Relaxed structures from a DFT study of the Si vacancy at the C core of the Frank partial of vacancy type in SiC (P63mc)

They can include metastable forms and reference structures, such as a clean host or a free molecule. Learned potentials proposed many of the starting structures, and made any amorphous part.

The defect in the dipole's cell (C360Si359, charge +2), relaxed in r2SCAN:
719
Lattice="15.9459 -19.0004 0.0069 16.0182 19.0004 0.1043 0 0 12.3107" pbc="T T T"
C 15.934 -9.071 0.035
Si 14.177 -8.361 0.031
Si 19.474 -8.438 0.048
Si 10.656 -5.561 0.035
C 7.131 7.638 0.046
C 19.481 -6.551 0.075
C 14.192 -6.479 0.063
Si 15.982 -5.93 0.077
Si 21.236 -5.869 0.075
C 16.025 -4.057 0.115
C 21.252 -4.003 0.096
C 10.693 -3.68 0.1
Si 17.793 -3.44 0.116
Si 12.518 -3.292 0.136
C 14.289 3.398 0.137
Si 10.724 3.747 0.083
Si 21.249 3.988 0.145
Si 16.032 4.053 0.141
C 10.691 5.592 0.074
C 21.275 5.85 0.105
C 16.006 5.923 0.111
Si 12.461 6.37 0.094
Si 17.77 6.568 0.109
C 12.469 8.244 0.079
C 17.766 8.459 0.087
Si 10.662 8.678 0.067
Si 15.99 9.073 0.084
C 17.864 -1.565 0.154
C 12.62 -1.452 0.24
Si 16.127 -0.936 0.169
Si 21.356 -0.916 0.152
C 16.099 0.928 0.187
Si 14.364 1.545 0.201
Si 19.536 1.549 0.22
C 19.491 3.42 0.151
C 21.271 0.914 0.303
Si 10.993 -0.56 0.403
Si 6.378 0.269 1.28
C 25.26 0.459 1.347
C 7.987 -3.34 1.445
Si 4.455 -2.321 1.44
C 4.532 -0.364 1.385
Si 0.794 0.323 1.434
C 16.789 -16.755 1.472
C 18.621 -14.205 1.514
C 13.234 -14.036 1.503
Si 15.031 -13.487 1.514
Si 20.406 -13.525 1.532
C 15.041 -11.568 1.544
C 9.731 -11.095 1.524
Si 13.285 -10.819 1.541
C 7.945 -8.385 1.509
Si 11.513 -8.142 1.548
C 6.16 -5.684 1.489
Si 7.964 -5.248 1.481
C 2.631 -2.904 1.454
Si 24.227 -1.105 1.539
C 30.9 -0.307 1.542
Si 27.187 0.531 1.481
C 6.366 2.249 1.471
Si 2.666 2.877 1.47
Si 8.085 3.163 1.52
C 8.064 5.12 1.542
C 20.402 -11.599 1.56
Si 18.607 -10.999 1.557
C 18.599 -9.101 1.58
C 13.264 -8.923 1.562
C 23.927 -8.759 1.589
Si 16.83 -8.458 1.581
Si 22.121 -8.313 1.59
C 16.843 -6.568 1.611
C 22.119 -6.445 1.609
C 11.515 -6.251 1.571
Si 18.611 -5.941 1.618
Si 13.336 -5.822 1.601
Si 23.866 -5.715 1.597
C 18.643 -4.066 1.648
C 23.844 -3.895 1.597
Si 20.396 -3.408 1.644
Si 9.8 -3.021 1.631
Si 25.497 -2.978 1.591
C 29.112 -2.935 1.566
C 27.367 2.521 1.565
Si 29.188 3.027 1.578
C 11.636 3.213 1.61
Si 23.878 3.8 1.577
C 23.933 5.648 1.59
C 13.355 5.808 1.638
Si 25.754 6.005 1.605
Si 9.782 6.074 1.605
Si 15.12 6.522 1.644
Si 20.415 6.506 1.641
C 9.8 7.96 1.602
Si 7.987 8.364 1.581
C 15.118 8.41 1.625
C 20.416 8.389 1.621
Si 23.994 8.722 1.613
Si 13.329 8.937 1.616
Si 18.654 9.072 1.622
C 13.319 10.836 1.598
C 18.64 10.971 1.604
Si 11.511 11.295 1.591
Si 22.199 11.405 1.608
Si 16.857 11.628 1.6
C 11.497 13.21 1.584
C 16.841 13.552 1.582
Si 13.217 14.086 1.577
Si 18.636 14.166 1.582
Si 14.973 16.753 1.558
C 13.386 -3.964 1.651
Si 15.182 -3.422 1.661
C 15.275 -1.559 1.709
C 20.486 -1.546 1.685
Si 13.56 -0.926 1.745
Si 18.728 -0.939 1.696
C 13.545 0.912 1.747
C 18.686 0.925 1.747
Si 11.775 1.379 1.746
Si 16.95 1.56 1.723
C 16.891 3.434 1.683
C 22.092 3.358 1.688
Si 13.392 3.952 1.659
Si 18.641 4.053 1.684
C 18.638 5.928 1.652
C 9.797 -1.158 1.913
Si 22.167 1.512 1.88
C 8.659 -0.352 2.426
C 7.258 -0.676 2.723
Si 24.48 1.274 2.833
Si 7.124 -2.615 2.949
Si 3.565 0.303 2.94
C 14.044 -16.692 3.008
Si 15.874 -16.098 3.016
C 15.915 -14.173 3.047
Si 12.382 -13.296 3.047
C 8.831 -5.954 3.036
Si 5.291 -4.984 3.022
C 5.31 -3.05 2.992
C 1.727 -0.329 2.965
C 28.062 -0.27 3.043
C 3.595 2.231 2.999
Si 5.405 2.905 3.014
Si 17.712 -13.557 3.058
C 17.717 -11.639 3.089
C 12.384 -11.38 3.075
Si 15.941 -10.968 3.088
Si 21.271 -10.901 3.103
Si 10.638 -10.568 3.067
C 15.934 -9.072 3.112
C 21.258 -9.011 3.123
C 10.601 -8.672 3.08
Si 14.177 -8.362 3.108
Si 19.476 -8.442 3.125
Si 24.8 -8.047 3.129
Si 8.847 -7.857 3.05
C 14.191 -6.479 3.138
C 24.801 -6.176 3.134
Si 10.656 -5.573 3.112
Si 26.521 -5.27 3.13
Si 22.991 -3.319 3.135
C 26.494 -3.34 3.126
Si 28.159 -2.335 3.1
C 23.153 -1.423 3.11
Si 29.962 0.356 3.077
C 8.981 2.843 3.144
C 24.698 3.093 3.095
Si 26.544 3.326 3.114
C 5.392 4.854 3.057
C 26.602 5.25 3.139
C 10.698 5.568 3.146
Si 7.136 5.699 3.083
Si 23.075 6.328 3.141
C 7.137 7.616 3.102
Si 10.662 8.673 3.139
C 10.664 10.554 3.128
C 21.301 10.841 3.149
C 15.973 10.976 3.141
Si 14.174 11.549 3.134
Si 19.53 11.572 3.144
C 14.147 13.49 3.119
C 19.514 13.488 3.126
Si 15.927 14.184 3.118
C 15.905 16.114 3.1
Si 17.725 16.744 3.094
C 19.482 -6.553 3.152
Si 15.981 -5.932 3.155
Si 21.237 -5.87 3.152
C 16.026 -4.06 3.193
C 21.252 -4.004 3.173
C 10.699 -3.692 3.17
Si 17.793 -3.441 3.193
Si 12.546 -3.341 3.202
C 17.868 -1.567 3.232
Si 16.133 -0.938 3.246
Si 21.357 -0.916 3.229
C 14.28 3.401 3.211
C 19.491 3.419 3.227
Si 10.733 3.711 3.172
Si 21.249 3.988 3.222
Si 16.028 4.053 3.214
C 21.275 5.85 3.182
C 16.005 5.923 3.188
Si 12.461 6.364 3.171
Si 17.77 6.567 3.185
C 12.469 8.241 3.155
C 23.077 8.204 3.15
C 17.767 8.459 3.165
Si 21.32 8.95 3.158
Si 15.991 9.072 3.16
C 12.674 -1.512 3.279
C 16.111 0.927 3.261
Si 14.377 1.549 3.272
Si 19.538 1.549 3.295
Si 10.976 -0.885 3.405
C 11.017 0.893 3.358
C 21.274 0.914 3.379
Si 9.224 1.053 3.495
Si 6.298 0.223 4.355
C 25.257 0.459 4.426
C 16.787 -16.755 4.55
C 7.989 -3.344 4.517
C 2.62 -2.911 4.535
Si 4.439 -2.33 4.519
C 4.481 -0.372 4.457
Si 0.789 0.322 4.513
C 6.348 2.268 4.545
Si 2.663 2.878 4.546
C 18.622 -14.204 4.59
C 13.234 -14.036 4.581
Si 15.031 -13.487 4.592
Si 20.408 -13.521 4.606
C 15.042 -11.568 4.622
C 20.404 -11.596 4.636
C 9.731 -11.095 4.603
Si 18.608 -10.999 4.633
Si 13.286 -10.819 4.619
C 13.265 -8.924 4.64
C 7.944 -8.387 4.589
Si 11.513 -8.143 4.627
C 6.159 -5.687 4.566
Si 7.964 -5.251 4.562
C 29.111 -2.935 4.644
Si 24.226 -1.105 4.617
C 30.897 -0.308 4.62
Si 27.186 0.531 4.559
C 27.367 2.521 4.642
Si 14.971 16.752 4.636
C 18.599 -9.1 4.658
C 23.926 -8.761 4.662
Si 16.829 -8.458 4.658
Si 22.12 -8.313 4.667
C 16.842 -6.568 4.689
C 22.118 -6.444 4.687
C 11.515 -6.254 4.652
Si 18.61 -5.941 4.695
Si 13.338 -5.831 4.684
Si 23.866 -5.714 4.674
C 18.643 -4.067 4.725
C 13.391 -3.978 4.735
C 23.843 -3.894 4.675
Si 15.181 -3.421 4.739
Si 20.396 -3.408 4.721
Si 9.806 -3.033 4.726
Si 25.497 -2.978 4.668
Si 29.188 3.027 4.656
Si 8.028 3.306 4.664
C 11.678 3.314 4.732
Si 23.877 3.799 4.656
Si 13.413 3.992 4.746
C 8.033 5.203 4.653
C 23.932 5.647 4.668
C 13.372 5.837 4.718
C 18.639 5.929 4.729
Si 25.754 6.004 4.683
Si 9.784 6.085 4.68
Si 15.128 6.535 4.722
Si 20.415 6.505 4.719
C 9.802 7.965 4.674
Si 7.985 8.361 4.65
C 15.124 8.419 4.703
C 20.416 8.388 4.701
Si 23.994 8.72 4.693
Si 13.331 8.939 4.692
Si 18.654 9.071 4.702
C 13.319 10.837 4.675
C 18.638 10.969 4.687
Si 11.511 11.296 4.667
Si 22.198 11.402 4.688
Si 16.855 11.627 4.679
C 11.496 13.21 4.661
C 16.837 13.55 4.662
Si 13.217 14.086 4.655
Si 18.63 14.161 4.661
C 15.269 -1.556 4.783
C 20.488 -1.547 4.762
Si 13.548 -0.918 4.819
Si 18.731 -0.94 4.774
C 13.562 0.923 4.82
C 18.694 0.925 4.823
Si 16.962 1.56 4.797
C 16.892 3.435 4.757
C 22.091 3.358 4.766
Si 18.641 4.053 4.76
Si 11.834 1.509 4.85
C 9.94 -1.2 4.955
Si 22.163 1.512 4.96
C 8.769 -0.124 5.179
C 7.321 -0.58 5.694
Si 24.478 1.274 5.912
Si 7.172 -2.535 6.006
C 1.72 -0.328 6.047
Si 3.554 0.304 6.021
C 14.044 -16.692 6.086
Si 15.874 -16.098 6.095
C 15.916 -14.173 6.125
Si 17.713 -13.556 6.135
Si 12.382 -13.295 6.125
Si 10.638 -10.566 6.145
Si 8.847 -7.853 6.13
C 8.831 -5.95 6.116
Si 5.307 -4.961 6.097
C 5.342 -3.01 6.064
C 28.063 -0.27 6.121
C 3.588 2.234 6.079
Si 5.396 2.912 6.093
C 5.386 4.867 6.137
C 17.719 -11.639 6.166
C 12.384 -11.379 6.154
Si 15.942 -10.968 6.166
Si 21.263 -10.884 6.182
C 15.934 -9.072 6.191
C 21.251 -9 6.201
C 10.601 -8.67 6.16
Si 14.177 -8.363 6.188
Si 19.472 -8.436 6.203
Si 24.798 -8.045 6.206
C 14.191 -6.482 6.22
C 19.479 -6.549 6.231
C 24.799 -6.175 6.212
Si 15.981 -5.931 6.233
Si 21.235 -5.869 6.23
Si 10.658 -5.573 6.198
Si 26.521 -5.27 6.207
Si 22.99 -3.319 6.213
C 26.494 -3.34 6.204
Si 28.159 -2.335 6.179
C 23.152 -1.422 6.189
Si 29.963 0.356 6.157
C 8.993 2.875 6.22
C 24.698 3.093 6.173
Si 26.544 3.326 6.192
C 26.602 5.25 6.217
C 10.692 5.61 6.234
Si 7.113 5.757 6.176
Si 23.074 6.328 6.22
Si 12.465 6.382 6.25
C 7.127 7.654 6.188
C 23.076 8.205 6.23
C 12.47 8.254 6.235
C 17.768 8.461 6.244
Si 10.662 8.681 6.216
Si 21.32 8.951 6.238
Si 15.993 9.078 6.239
C 10.663 10.559 6.205
C 21.302 10.843 6.229
C 15.974 10.979 6.221
Si 14.174 11.551 6.212
Si 19.535 11.579 6.222
C 14.147 13.492 6.197
C 19.525 13.501 6.203
Si 15.926 14.184 6.197
C 15.903 16.115 6.179
Si 17.722 16.745 6.174
C 16.026 -4.059 6.272
C 21.25 -4.002 6.252
C 10.701 -3.702 6.261
Si 17.794 -3.441 6.271
Si 12.545 -3.337 6.282
C 17.869 -1.567 6.309
Si 16.133 -0.938 6.322
Si 21.355 -0.916 6.308
C 16.133 0.926 6.336
Si 14.414 1.554 6.336
C 14.298 3.41 6.289
C 19.488 3.419 6.306
Si 10.741 3.764 6.258
Si 21.247 3.988 6.3
Si 16.039 4.059 6.292
C 21.274 5.85 6.261
C 16.012 5.929 6.266
Si 17.774 6.57 6.264
C 12.685 -1.509 6.364
Si 10.982 -0.87 6.442
C 11.043 0.919 6.404
Si 19.531 1.549 6.377
C 21.268 0.914 6.461
Si 9.235 1.057 6.555
Si 6.344 0.261 7.428
C 4.505 -0.355 7.523
C 25.258 0.459 7.503
C 16.787 -16.754 7.63
C 6.165 -5.673 7.643
Si 7.966 -5.225 7.636
C 7.992 -3.309 7.593
C 2.632 -2.902 7.611
Si 4.457 -2.31 7.592
Si 0.794 0.324 7.595
Si 27.187 0.531 7.637
C 6.358 2.298 7.62
Si 2.663 2.879 7.627
C 18.621 -14.202 7.67
C 13.234 -14.036 7.659
Si 15.031 -13.487 7.67
Si 20.404 -13.515 7.686
C 15.042 -11.568 7.7
C 20.403 -11.59 7.715
C 9.731 -11.094 7.681
Si 18.606 -10.996 7.712
Si 13.286 -10.818 7.697
C 18.597 -9.097 7.736
C 13.264 -8.922 7.72
C 23.923 -8.749 7.743
Si 16.828 -8.456 7.737
C 7.946 -8.381 7.669
Si 22.116 -8.306 7.745
Si 11.513 -8.14 7.708
C 11.515 -6.25 7.737
Si 25.497 -2.978 7.746
C 29.112 -2.934 7.723
Si 24.226 -1.105 7.695
C 30.9 -0.307 7.701
C 27.367 2.521 7.72
Si 29.188 3.027 7.734
Si 8.032 3.352 7.715
Si 23.877 3.8 7.733
C 8.024 5.241 7.727
C 23.933 5.648 7.746
Si 7.981 8.379 7.735
Si 11.51 11.298 7.745
C 11.496 13.212 7.739
C 16.842 13.555 7.74
Si 13.217 14.087 7.733
Si 18.638 14.17 7.738
Si 14.973 16.754 7.715
C 16.84 -6.566 7.769
C 22.116 -6.44 7.765
Si 18.608 -5.938 7.774
Si 13.338 -5.827 7.765
Si 23.865 -5.714 7.752
C 18.641 -4.064 7.805
C 13.391 -3.974 7.817
C 23.843 -3.894 7.752
Si 15.181 -3.419 7.818
Si 20.394 -3.407 7.8
Si 9.804 -3 7.805
C 20.483 -1.546 7.842
C 11.696 3.34 7.804
C 16.89 3.435 7.841
C 22.091 3.358 7.844
Si 13.427 4.006 7.82
Si 18.641 4.053 7.841
C 13.379 5.849 7.794
C 18.639 5.929 7.808
Si 25.754 6.005 7.761
Si 9.779 6.114 7.76
Si 15.134 6.541 7.799
Si 20.415 6.506 7.798
C 9.797 7.987 7.757
C 15.126 8.424 7.781
C 20.417 8.39 7.781
Si 23.994 8.724 7.771
Si 13.333 8.946 7.771
Si 18.655 9.075 7.78
C 13.319 10.842 7.754
C 18.641 10.975 7.765
Si 22.202 11.412 7.765
Si 16.858 11.631 7.757
C 15.273 -1.554 7.864
Si 13.556 -0.912 7.891
Si 18.724 -0.94 7.855
C 13.601 0.929 7.876
C 18.681 0.925 7.911
Si 11.896 1.536 7.853
Si 16.945 1.56 7.888
C 9.922 -1.157 8.025
Si 22.164 1.513 8.037
C 8.767 -0.038 8.311
C 7.302 -0.518 8.83
Si 24.479 1.274 8.989
C 5.354 -2.996 9.142
Si 7.18 -2.494 9.085
C 1.741 -0.324 9.128
Si 3.589 0.309 9.1
C 14.044 -16.691 9.164
Si 15.874 -16.097 9.174
C 15.916 -14.173 9.204
Si 17.712 -13.555 9.214
Si 12.382 -13.295 9.203
C 17.718 -11.638 9.245
C 12.383 -11.379 9.231
Si 15.941 -10.967 9.244
Si 10.637 -10.565 9.223
C 10.6 -8.668 9.238
Si 8.849 -7.842 9.207
C 8.834 -5.93 9.193
Si 5.315 -4.946 9.173
C 28.064 -0.27 9.199
Si 29.964 0.356 9.235
C 3.598 2.238 9.158
Si 5.403 2.921 9.167
C 5.387 4.873 9.217
Si 21.262 -10.883 9.264
C 15.933 -9.07 9.269
C 21.25 -8.998 9.279
Si 14.177 -8.359 9.267
Si 19.471 -8.435 9.281
Si 24.797 -8.042 9.286
C 14.19 -6.476 9.302
C 19.479 -6.548 9.308
C 24.799 -6.173 9.29
Si 15.98 -5.927 9.313
Si 21.235 -5.867 9.308
Si 10.658 -5.55 9.278
Si 26.521 -5.269 9.286
C 21.251 -4.002 9.33
C 10.701 -3.663 9.347
Si 22.99 -3.319 9.291
C 26.494 -3.339 9.282
Si 28.159 -2.334 9.257
C 23.152 -1.422 9.266
C 9.015 2.972 9.257
C 24.698 3.093 9.251
Si 26.544 3.326 9.269
Si 10.757 3.8 9.319
C 26.602 5.25 9.294
C 10.703 5.631 9.31
Si 7.112 5.763 9.26
C 21.275 5.85 9.339
C 16.009 5.926 9.344
Si 23.074 6.33 9.297
Si 12.471 6.39 9.327
Si 17.772 6.569 9.343
C 7.127 7.658 9.273
C 23.076 8.206 9.307
C 12.472 8.258 9.313
C 17.768 8.462 9.322
Si 10.663 8.687 9.297
Si 21.321 8.956 9.316
Si 15.993 9.078 9.317
C 10.663 10.562 9.285
C 21.306 10.851 9.307
C 15.974 10.981 9.3
Si 14.175 11.553 9.291
Si 19.539 11.585 9.3
C 14.149 13.494 9.275
C 19.533 13.509 9.282
Si 15.93 14.187 9.275
C 15.91 16.118 9.257
Si 17.734 16.75 9.252
C 16.021 -4.055 9.354
Si 17.79 -3.438 9.352
Si 12.546 -3.323 9.359
C 17.859 -1.564 9.392
C 12.679 -1.495 9.444
Si 16.119 -0.937 9.409
Si 21.355 -0.916 9.386
C 11.133 0.938 9.359
C 16.091 0.928 9.44
Si 14.354 1.555 9.437
C 14.287 3.408 9.374
C 19.49 3.42 9.385
Si 21.249 3.988 9.378
Si 16.034 4.055 9.375
Si 10.987 -0.829 9.485
C 21.27 0.914 9.537
Si 9.393 1.233 9.541
Si 19.534 1.549 9.456
Si 6.404 0.283 10.515
C 4.552 -0.352 10.619
C 25.259 0.459 10.581
C 16.791 -16.754 10.707
C 18.622 -14.203 10.749
C 13.234 -14.036 10.736
Si 15.031 -13.486 10.747
C 7.947 -8.38 10.742
C 6.18 -5.654 10.72
Si 7.984 -5.2 10.716
C 8.022 -3.254 10.678
C 2.641 -2.897 10.689
Si 4.47 -2.305 10.671
Si 0.8 0.325 10.671
Si 27.187 0.531 10.714
C 6.374 2.303 10.689
Si 2.667 2.878 10.705
Si 20.406 -13.519 10.768
C 15.041 -11.567 10.777
C 20.404 -11.594 10.796
C 9.731 -11.094 10.757
Si 18.607 -10.997 10.791
Si 13.285 -10.818 10.774
C 18.598 -9.099 10.814
C 13.263 -8.922 10.797
C 23.924 -8.752 10.823
Si 16.829 -8.457 10.814
Si 22.117 -8.308 10.823
Si 11.513 -8.139 10.783
C 16.842 -6.567 10.845
C 22.117 -6.441 10.843
C 11.515 -6.248 10.809
Si 13.334 -5.815 10.845
Si 23.865 -5.713 10.831
C 23.843 -3.894 10.83
Si 25.497 -2.978 10.824
C 29.113 -2.934 10.8
Si 24.227 -1.105 10.773
C 30.904 -0.306 10.778
C 27.367 2.522 10.798
Si 29.188 3.027 10.811
Si 8.039 3.354 10.779
Si 23.878 3.8 10.811
C 8.031 5.233 10.81
C 23.933 5.648 10.823
Si 25.754 6.005 10.838
Si 9.782 6.109 10.842
C 9.799 7.982 10.837
Si 7.981 8.373 10.819
Si 23.995 8.725 10.847
C 13.319 10.84 10.833
C 18.642 10.976 10.841
Si 11.511 11.298 10.825
Si 22.209 11.421 10.842
Si 16.859 11.632 10.835
C 11.496 13.212 10.817
C 16.846 13.557 10.817
Si 13.218 14.088 10.811
Si 18.643 14.174 10.815
Si 14.975 16.755 10.792
Si 18.61 -5.939 10.851
C 18.643 -4.065 10.881
C 13.379 -3.955 10.904
Si 15.172 -3.413 10.9
Si 20.395 -3.407 10.878
Si 9.836 -2.934 10.908
C 20.485 -1.545 10.919
Si 18.727 -0.939 10.931
Si 11.691 1.514 10.934
C 11.666 3.312 10.89
C 16.892 3.435 10.919
C 22.092 3.358 10.921
Si 13.416 3.982 10.906
Si 18.642 4.054 10.918
C 13.368 5.83 10.873
C 18.639 5.929 10.886
Si 15.127 6.533 10.878
Si 20.415 6.507 10.875
C 15.122 8.417 10.858
C 20.416 8.39 10.856
Si 13.332 8.944 10.851
Si 18.655 9.075 10.857
C 15.248 -1.545 10.951
Si 13.518 -0.913 10.992
C 13.464 0.927 11.019
C 18.685 0.926 10.984
Si 16.949 1.561 10.965
Si 22.165 1.513 11.114
C 9.974 -1.022 11.189
C 8.843 0.013 11.609
C 9.431 1.327 11.654
C 7.405 -0.452 12.004
Si 24.479 1.274 12.067
C 14.044 -16.691 12.241
Si 15.874 -16.097 12.25
C 5.364 -2.987 12.222
Si 7.198 -2.499 12.192
C 1.742 -0.326 12.203
Si 3.59 0.305 12.177
C 3.603 2.233 12.235
C 9.056 2.69 12.243
Si 5.413 2.907 12.246
C 15.915 -14.173 12.281
Si 17.712 -13.556 12.292
Si 12.382 -13.295 12.28
C 17.717 -11.639 12.322
C 12.383 -11.38 12.308
Si 15.941 -10.968 12.321
Si 21.266 -10.891 12.343
Si 10.637 -10.566 12.3
C 10.6 -8.669 12.313
Si 8.848 -7.849 12.282
C 8.833 -5.942 12.267
Si 5.32 -4.948 12.253
Si 28.159 -2.334 12.333
C 23.153 -1.422 12.344
C 28.064 -0.27 12.276
Si 29.964 0.356 12.311
C 24.698 3.093 12.328
Si 26.544 3.326 12.347
C 5.391 4.859 12.297
Si 7.123 5.732 12.346
C 15.909 16.118 12.333
Si 17.732 16.748 12.328
C 21.254 -9.005 12.357
Si 24.799 -8.045 12.364
C 24.8 -6.175 12.368
Si 26.521 -5.27 12.363
Si 22.991 -3.319 12.369
C 26.494 -3.34 12.359
C 26.602 5.25 12.372
Si 23.075 6.329 12.374
C 23.077 8.206 12.383
Si 21.321 8.954 12.39
C 10.664 10.557 12.364
C 21.305 10.848 12.378
C 15.973 10.977 12.376
Si 14.175 11.551 12.369
Si 19.54 11.584 12.376
C 14.149 13.493 12.352
C 19.536 13.511 12.358
Si 15.929 14.187 12.351
